Relaxed crystal structures

Pb4HfTi3O12 (I4mm), relaxed in HSE06:
{"group": "I4mm", "cell": {"a": 7.79, "c": 8.968}, "sites": [["Pb", "8c", 0.2392, 0.2392, 0], ["Hf", "2a", 0, 0, 0.2907], ["Ti", "2a", 0, 0, 0.7685], ["Ti", "4b", 0, 0.5, 0.2771], ["O", "2a", 0, 0, 0.075], ["O", "2a", 0, 0, 0.5755], ["O", "4b", 0, 0.5, 0.0857], ["O", "8d", 0.2471, 0, 0.8242], ["O", "8d", 0.2602, 0, 0.3337]]}

Pb4HfTiO8 (P-4b2), relaxed in HSE06:
{"group": "P-4b2", "cell": {"a": 8.801, "c": 6.215}, "sites": [["Ti", "2c", 0, 0.5, 0], ["Hf", "2d", 0, 0.5, 0.5], ["Pb", "8i", 0.147, 0.1626, 0.2427], ["O", "4g", 0.6573, 0.1573, 0], ["O", "4h", 0.6674, 0.1674, 0.5], ["O", "8i", 0.0948, 0.6175, 0.2383]]}

HfTiSn2O6 (R3), relaxed in HSE06:
{"group": "R3", "cell": {"a": 5.233, "c": 23.239}, "sites": [["Ti", "3a", 0, 0, 0.3343], ["Hf", "3a", 0, 0, 0.668], ["Sn", "3a", 0, 0, 0.0953], ["Sn", "3a", 0, 0, 0.907], ["O", "9b", 0.3415, 0.9836, 0.0475], ["O", "9b", 0.6422, 0.9841, 0.9547]]}

Pb4HfTi3O12 (R-3m), relaxed in HSE06:
{"group": "R-3m", "cell": {"a": 7.311, "c": 17.896}, "sites": [["Hf", "3a", 0, 0, 0], ["Ti", "9d", 0.5, 0, 0.5], ["Pb", "3b", 0, 0, 0.5], ["Pb", "9e", 0.5, 0, 0], ["O", "18h", 0.8587, 0.1413, 0.0586], ["O", "18h", 0.1314, 0.8686, 0.1861]]}

Bi2HfTiO7 (Imma), relaxed in HSE06:
{"group": "Imma", "cell": {"a": 7.443, "b": 7.376, "c": 10.498}, "sites": [["Ti", "4a", 0, 0, 0], ["Hf", "4c", 0.25, 0.25, 0.25], ["Bi", "4b", 0, 0, 0.5], ["Bi", "4d", 0.25, 0.25, 0.75], ["O", "4e", 0, 0.25, 0.9389], ["O", "4e", 0, 0.25, 0.3389], ["O", "4e", 0, 0.25, 0.6274], ["O", "16j", 0.1958, 0.0388, 0.1244]]}

HfTi5O12 (Cmmm), relaxed in HSE06:
{"group": "Cmmm", "cell": {"a": 6.56, "b": 6.523, "c": 8.979}, "sites": [["Hf", "2a", 0, 0, 0], ["Ti", "4k", 0, 0, 0.3383], ["Ti", "2c", 0.5, 0, 0.5], ["Ti", "4l", 0, 0.5, 0.1718], ["O", "4g", 0.3144, 0, 0], ["O", "8o", 0.306, 0, 0.3362], ["O", "8n", 0, 0.1997, 0.1786], ["O", "4j", 0, 0.1941, 0.5]]}

Pb2HfTiO6 (R3), relaxed in HSE06:
{"group": "R3", "cell": {"a": 5.314, "c": 23.412}, "sites": [["Ti", "3a", 0, 0, 0.3335], ["Hf", "3a", 0, 0, 0.6668], ["Pb", "3a", 0, 0, 0.0953], ["Pb", "3a", 0, 0, 0.9051], ["O", "9b", 0.3545, 0.9842, 0.0465], ["O", "9b", 0.6298, 0.9842, 0.9538]]}

LiCu3HfTiO6 (C2), relaxed in HSE06:
{"group": "C2", "cell": {"a": 5.398, "b": 9.332, "c": 6.016, "beta": 107.52}, "sites": [["Li", "2a", 0, 0, 0], ["Ti", "2a", 0, 0.3329, 0], ["Hf", "2a", 0, 0.6664, 0], ["Cu", "2b", 0, 0.4911, 0.5], ["Cu", "2b", 0, 0.8311, 0.5], ["Cu", "2b", 0, 0.177, 0.5], ["O", "4c", 0.4205, 0.9915, 0.1814], ["O", "4c", 0.3694, 0.3252, 0.1807], ["O", "4c", 0.3937, 0.682, 0.1802]]}

NaCu3HfTiO6 (P6322), relaxed in r2SCAN:
{"group": "P6_322", "cell": {"a": 5.515, "c": 11.471}, "sites": [["Hf", "2b", 0, 0, 0.25], ["Ti", "2c", "1/3", "2/3", 0.25], ["Na", "2d", "1/3", "2/3", 0.75], ["Cu", "6g", 0.3293, 0, 0], ["O", "12i", 0.2967, 0.9488, 0.1572]]}

Li5Cu3Hf2Ti2O12 (C2), relaxed in r2SCAN:
{"group": "C2", "cell": {"a": 5.303, "b": 9.135, "c": 10.571, "beta": 89.61}, "sites": [["Cu", "2a", 0, 0.991, 0], ["Cu", "2a", 0, 0.3405, 0], ["Cu", "2a", 0, 0.678, 0], ["Li", "2b", 0, -0.0077, 0.5], ["Li", "2b", 0, 0.3484, 0.5], ["Li", "2b", 0, 0.6605, 0.5], ["Li", "4c", 0.3278, 0.0029, 0.2484], ["Ti", "4c", 0.3305, 0.3349, 0.2822], ["Hf", "4c", 0.331, 0.6698, 0.2645], ["O", "4c", 0.9833, 0.9926, 0.1726], ["O", "4c", 0.0199, 0.3359, 0.1728], ["O", "4c", -0.0102, 0.6801, 0.173], ["O", "4c", 0.6975, 0.9983, 0.3811], ["O", "4c", 0.6385, 0.3229, 0.3766], ["O", "4c", 0.6545, 0.6888, 0.3769]]}

Na3Cu9Hf4Ti2O18 (C2), relaxed in r2SCAN:
{"group": "C2", "cell": {"a": 16.718, "b": 9.672, "c": 9.418, "beta": 142.27}, "sites": [["Hf", "2a", 0, 0, 0], ["Hf", "2a", 0, 0.3392, 0], ["Na", "2a", 0, 0.6663, 0], ["Ti", "4c", 0.1672, 0.4999, 0.0007], ["Hf", "4c", 0.1694, 0.8294, -0.0012], ["Na", "4c", 0.166, 0.1664, -0.0017], ["Cu", "2b", 0, 0.9809, 0.5], ["Cu", "2b", 0, 0.3592, 0.5], ["Cu", "2b", 0, 0.6533, 0.5], ["Cu", "4c", 0.3398, 0.9833, 0.5021], ["Cu", "4c", 0.3358, 0.3564, 0.497], ["Cu", "4c", 0.335, 0.6628, 0.4979], ["O", "4c", 0.1895, 0.9779, 0.1873], ["O", "4c", 0.1886, 0.3606, 0.1828], ["O", "4c", 0.2103, 0.6589, 0.1849], ["O", "4c", 0.3488, 0.4792, 0.1856], ["O", "4c", 0.3575, 0.8577, 0.1833], ["O", "4c", 0.3732, 0.1567, 0.1852], ["O", "4c", 0.5145, 0.9852, 0.1824], ["O", "4c", 0.5198, 0.3521, 0.1874], ["O", "4c", 0.5431, 0.6693, 0.1896]]}

Na3Cu9Hf4Ti2O18 (C2221), no spin, relaxed in HSE06:
{"group": "C222_1", "cell": {"a": 16.807, "b": 9.701, "c": 11.514}, "sites": [["Hf", "4b", 0, 0.6667, 0.25], ["Hf", "4b", 0, 0.0065, 0.25], ["Na", "4b", 0, 0.3332, 0.25], ["Ti", "8c", 0.1667, 0.1666, 0.2505], ["Hf", "8c", 0.1704, 0.4967, 0.25], ["Na", "8c", 0.1667, 0.8333, 0.2499], ["Cu", "4a", 0.8903, 0, 0], ["Cu", "4a", 0.221, 0, 0], ["Cu", "4a", 0.5637, 0, 0], ["Cu", "8c", 0.1177, 0.3362, 0.4992], ["Cu", "8c", 0.2763, 0.165, 0.5005], ["Cu", "8c", 0.4435, 0.3408, 0.5014], ["O", "8c", 0.1055, 0.6437, 0.3439], ["O", "8c", 0.1066, 0.0299, 0.3426], ["O", "8c", 0.1288, 0.3249, 0.3415], ["O", "8c", 0.2648, 0.1446, 0.3426], ["O", "8c", 0.2763, 0.5259, 0.3417], ["O", "8c", 0.2912, 0.8229, 0.3416], ["O", "8c", 0.4323, 0.6511, 0.3405], ["O", "8c", 0.4356, 0.0202, 0.3428], ["O", "8c", 0.459, 0.3362, 0.3441]]}

Cu4Mg2HfTiO8 (C2), relaxed in r2SCAN:
{"group": "C2", "cell": {"a": 11.958, "b": 6.22, "c": 5.354, "beta": 107.52}, "sites": [["Ti", "2a", 0, 0.145, 0], ["Hf", "2b", 0, 0.8686, 0.5], ["Mg", "2a", 0, 0.6224, 0], ["Mg", "2b", 0, 0.3765, 0.5], ["Cu", "4c", 0.25, 0.1233, 0.4964], ["Cu", "4c", 0.2503, 0.8759, 0.003], ["O", "4c", 0.0892, 0.1254, 0.3794], ["O", "4c", 0.0904, 0.625, 0.3943], ["O", "4c", 0.0896, 0.8888, 0.8999], ["O", "4c", 0.0901, 0.361, 0.9017]]}

Cu4Mg2HfTiO8 (C2/c), relaxed in r2SCAN:
{"group": "C2/c", "cell": {"a": 11.969, "b": 12.43, "c": 5.378, "beta": 107.61}, "sites": [["Hf", "4e", 0, 0.0713, 0.25], ["Ti", "4e", 0, 0.3273, 0.25], ["Mg", "4e", 0, 0.5646, 0.25], ["Mg", "4e", 0, 0.8033, 0.25], ["Cu", "8f", 0.2511, 0.0649, 0.7486], ["Cu", "8f", 0.2475, 0.3084, 0.7327], ["O", "8f", 0.0899, 0.0615, 0.6468], ["O", "8f", 0.088, 0.3135, 0.6207], ["O", "8f", 0.0898, 0.5662, 0.6506], ["O", "8f", 0.0914, 0.8065, 0.6494]]}

Cu10Mg5Hf3Ti2O20 (C2/m), relaxed in HSE06:
{"group": "C2/m", "cell": {"a": 5.44, "b": 15.72, "c": 11.957, "beta": 107.56}, "sites": [["Mg", "2a", 0, 0, 0], ["Mg", "4g", 0, 0.1991, 0], ["Ti", "4g", 0, 0.3974, 0], ["Hf", "2c", 0, 0, 0.5], ["Hf", "4h", 0, 0.1999, 0.5], ["Mg", "4h", 0, 0.4047, 0.5], ["Cu", "4i", 0.5102, 0, 0.2479], ["Cu", "8j", 0.5025, 0.196, 0.2464], ["Cu", "8j", 0.4843, 0.401, 0.2444], ["O", "4i", 0.4096, 0, 0.0879], ["O", "8j", 0.4015, 0.1928, 0.088], ["O", "8j", 0.3697, 0.4005, 0.0859], ["O", "4i", 0.6128, 0, 0.4106], ["O", "8j", 0.6078, 0.2005, 0.4102], ["O", "8j", 0.6021, 0.399, 0.4086]]}

Cu4Mg2HfTiO8 (C2), relaxed in HSE06:
{"group": "C2", "cell": {"a": 11.97, "b": 6.252, "c": 5.375, "beta": 107.52}, "sites": [["Ti", "2a", 0, 0.146, 0], ["Hf", "2b", 0, 0.8693, 0.5], ["Mg", "2a", 0, 0.6233, 0], ["Mg", "2b", 0, 0.3772, 0.5], ["Cu", "4c", 0.25, 0.1246, 0.4942], ["Cu", "4c", 0.2503, 0.8754, 0.0011], ["O", "4c", 0.0884, 0.1249, 0.3765], ["O", "4c", 0.0899, 0.6265, 0.3945], ["O", "4c", 0.0891, 0.8912, 0.8986], ["O", "4c", 0.0892, 0.3592, 0.9025]]}
